Relaxed surfaces of KCsZn2As2 (P-3m1)

Miller indices refer to the conventional cell with roughly a = 4.2 Å, c = 10.6 Å. A slab's termination, or an adsorbate's site, needn't be the most stable one. Unless it was free, the lattice is the bulk crystal's, which may come from another functional.

A (0001) slab (4 As, 2 Cs, 2 K and 4 Zn atoms), relaxed in r2SCAN+rVV10:
12
Lattice="4.2102 0 0 0 7.2923 0 0 0 27.2713" pbc="T T F"
Cs 0 0.19 8.508
Zn 0 4.826 10.995
As 2.105 6.087 10.98
Zn 2.105 1.255 11.209
As 0 2.441 11.264
K 0 7.205 13.621
K 2.105 3.733 13.65
As 2.105 1.205 16.008
Zn 0 2.391 16.063
As 0 4.852 16.292
Zn 2.105 6.112 16.276
Cs 2.105 3.456 18.763

A (0001) slab (2 As, 1 Cs, 1 K and 2 Zn atoms), relaxed in r2SCAN+rVV10 with the first 3 atoms held:
6
Lattice="4.2102 0 0 -2.1051 3.6461 0 0 0 24.761" pbc="T T F"
As 2.105 1.215 10.718
Zn 0 2.431 10.7
Cs 0 0 13.636
K 0 0 8.28
As 0 2.431 16.341
Zn 2.105 1.215 16.654

A (11-24) slab (14 As, 7 Cs, 7 K and 14 Zn atoms), relaxed in r2SCAN+rVV10:
42
Lattice="7.2923 0 0 0 13.7668 0 0 0 26.6325" pbc="T T F"
Cs 3.752 5.667 7.637
K 3.522 12.369 8.095
As 4.88 2.247 8.165
As 2.367 9.294 8.289
Zn 2.784 1.64 8.804
Zn 4.475 8.784 8.997
Cs 0.119 4.33 9.748
Zn 5.859 0.753 9.77
As 1.038 0.624 9.919
K 7.264 11.138 9.899
Zn 1.433 7.902 9.996
As 6.245 7.828 10.122
As 4.797 13.069 11.413
Zn 2.366 13.125 11.501
As 2.5 6.534 11.689
Zn 4.925 6.563 11.702
Cs 3.703 3.052 11.841
K 3.559 9.932 11.826
As 1.14 11.917 13.232
Zn 6.019 11.894 13.187
Cs 0 1.733 13.316
K 0 8.616 13.316
Zn 1.274 5.338 13.445
As 6.152 5.316 13.4
Cs 3.589 0.414 14.791
K 3.734 7.301 14.807
Zn 2.368 10.67 14.93
As 4.793 10.699 14.943
Zn 4.926 4.108 15.131
As 2.495 4.164 15.219
As 1.048 9.405 16.511
Zn 5.859 9.331 16.637
As 6.254 2.842 16.713
K 0.028 6.095 16.733
Zn 1.434 2.713 16.862
Cs 7.173 12.902 16.884
Zn 2.818 8.448 17.635
Zn 4.509 1.826 17.829
As 4.925 7.939 18.343
As 2.412 1.219 18.468
K 3.771 4.864 18.537
Cs 3.54 11.565 18.995

A (11-23) slab (24 As, 12 Cs, 12 K and 24 Zn atoms), relaxed in r2SCAN+rVV10:
72
Lattice="13.1072 0 0 -4.0571 14.0089 0 0 0 27.3066" pbc="T T F"
Cs 4.765 1.321 7.989
As -0.891 6.064 8.198
As -2.311 13.246 8.496
K 8.735 6.36 8.773
K 6.859 13.502 8.914
Cs 0.398 10.978 8.976
Cs 2.215 4.733 9.104
Zn -1.683 7.96 9.142
Zn 0.601 1.073 9.205
As 5.57 6.74 9.414
As 3.559 13.764 9.437
Zn 11.64 4.883 10.184
Zn 3.695 11.624 10.225
Zn 5.673 4.623 10.252
Zn -3.279 11.913 10.253
As 12.364 2.504 10.416
As -2.693 9.527 10.502
K 6.985 9.607 10.814
K 8.953 2.634 10.867
Zn 4.261 7.34 11.32
Zn 6.297 0.297 11.377
As 5.467 2.675 11.474
As 3.56 9.731 11.521
Cs 0.551 7.675 11.85
Cs 2.572 0.623 12.029
As 8.3 12.58 12.044
Zn 11.74 0.919 12.14
As 10.353 5.601 12.117
Zn 9.731 7.941 12.199
K 7.047 5.938 12.873
K 5.042 12.884 12.889
As 3.572 6.026 13.241
Zn 4.219 3.709 13.332
Zn 2.242 10.711 13.325
As 1.614 13.039 13.327
Cs 0.431 3.93 13.615
Cs -1.524 10.937 13.692
As 10.4 1.829 13.979
Zn 9.772 4.157 13.982
Zn 7.795 11.159 13.975
As 8.442 8.842 14.065
K 6.972 1.984 14.418
K 4.967 8.929 14.434
Zn 2.283 6.926 15.107
As 1.661 9.266 15.19
Zn 0.274 13.948 15.167
Cs 0.392 0.236 15.278
As 3.714 2.287 15.263
Cs -1.644 7.192 15.457
As 8.454 5.137 15.786
As 6.548 12.192 15.832
Zn 9.774 0.561 15.93
Zn 7.753 7.527 15.986
K 3.062 12.234 16.439
K 5.03 5.261 16.493
As 1.6 5.341 16.805
As -0.349 12.363 16.891
Zn 2.186 2.954 17.053
Zn 8.319 3.244 17.082
Zn 0.374 9.985 17.123
Zn 6.341 10.244 17.054
As 8.456 1.104 17.869
As 6.444 8.128 17.892
Zn -1.694 13.795 18.101
Zn 0.591 6.908 18.165
Cs 9.8 10.135 18.203
Cs 11.616 3.89 18.33
K 5.156 1.366 18.392
K 3.279 8.507 18.533
As 1.218 1.622 18.811
As -0.202 8.803 19.109
Cs 7.249 13.547 19.318

A (11-21) slab (20 As, 10 Cs, 10 K and 20 Zn atoms), relaxed in r2SCAN+rVV10:
60
Lattice="11.6767 0 0 -4.5542 13.8553 0 0 0 26.7143" pbc="T T F"
Cs 5.213 1.704 7.91
As 8.328 0.298 8.613
As 6.196 7.3 8.576
K 7.769 10.256 9.045
K 9.982 3.288 9.084
Cs 1.001 11.293 9.284
Zn 6.669 5.245 9.422
As -0.104 6.24 9.45
Zn 4.353 12.128 9.475
As -1.967 13.299 9.462
Cs 3.19 5.141 9.556
Zn 1.703 1.388 10.28
Zn -0.766 8.227 10.3
Zn 5.494 8.019 10.723
Zn 7.703 1.039 10.794
As 6.912 3.428 10.86
As 4.852 10.428 10.951
K 8.537 6.659 11.443
K 6.325 13.633 11.352
Zn -2.183 12.238 11.614
As 0.787 2.938 11.74
Zn 0 5.312 11.652
As -1.524 9.849 11.768
Cs 2.157 8.349 12.331
Cs 4.407 1.364 12.503
Zn 6.186 4.591 12.875
As 5.465 6.892 12.894
Zn 3.991 11.543 12.925
As 3.29 13.852 12.974
K 9.373 3.093 13.328
K 7.149 10.014 13.386
As -2.999 13.111 13.74
Zn 0.855 1.564 13.789
As -0.619 6.215 13.82
Zn -1.341 8.516 13.839
Cs 0.439 11.743 14.211
Cs 2.688 4.758 14.383
As 6.369 3.258 14.947
As 4.059 10.169 14.974
Zn 7.028 0.869 15.1
Zn 4.846 7.794 15.063
K 7.985 6.448 15.272
K 5.643 13.33 15.363
As -0.007 2.679 15.763
As -2.066 9.679 15.854
Zn -2.857 12.068 15.92
Zn -0.648 5.087 15.991
Zn 5.611 4.88 16.414
Zn 3.142 11.719 16.434
Zn 0.493 0.979 17.24
Cs 1.655 7.966 17.159
As 4.95 6.867 17.264
Zn -1.823 7.862 17.292
As 2.258 13.663 17.252
Cs 3.844 1.814 17.43
K 6.54 9.819 17.63
K 8.753 2.851 17.669
As -1.35 5.807 18.138
As -3.483 12.809 18.101
Cs -0.367 11.403 18.805
